Relaxed surfaces of PtGeS (Pca21)

Miller indices refer to the conventional cell with roughly a = 5.9 Å, b = 6.0 Å, c = 5.9 Å. A slab's termination, or an adsorbate's site, needn't be the most stable one. Unless it was free, the lattice is the bulk crystal's, which may come from another functional.

A (010) slab (8 Ge, 8 Pt and 8 S atoms), relaxed in r2SCAN+D4:
24
Lattice="5.8504 0 0 0 5.8779 0 0 0 24.4335" pbc="T T F"
S 0.72 0.675 7.084
S 3.646 2.264 7.084
Pt 2.907 0.055 7.846
Pt 5.832 2.883 7.846
Ge 2.266 3.602 8.375
Ge 5.191 5.215 8.375
Ge 2.208 0.686 10.072
Ge 5.133 2.253 10.072
Pt 2.896 2.95 10.698
Pt 5.821 5.867 10.698
S 0.633 3.613 11.36
S 3.559 5.204 11.36
S 0.633 0.674 13.074
S 3.559 2.265 13.074
Pt 2.896 0.011 13.735
Pt 5.821 2.928 13.735
Ge 2.208 3.625 14.362
Ge 5.133 5.192 14.362
Ge 2.266 0.663 16.058
Ge 5.191 2.276 16.058
Pt 2.907 2.994 16.587
Pt 5.832 5.822 16.587
S 0.72 3.614 17.35
S 3.646 5.203 17.35
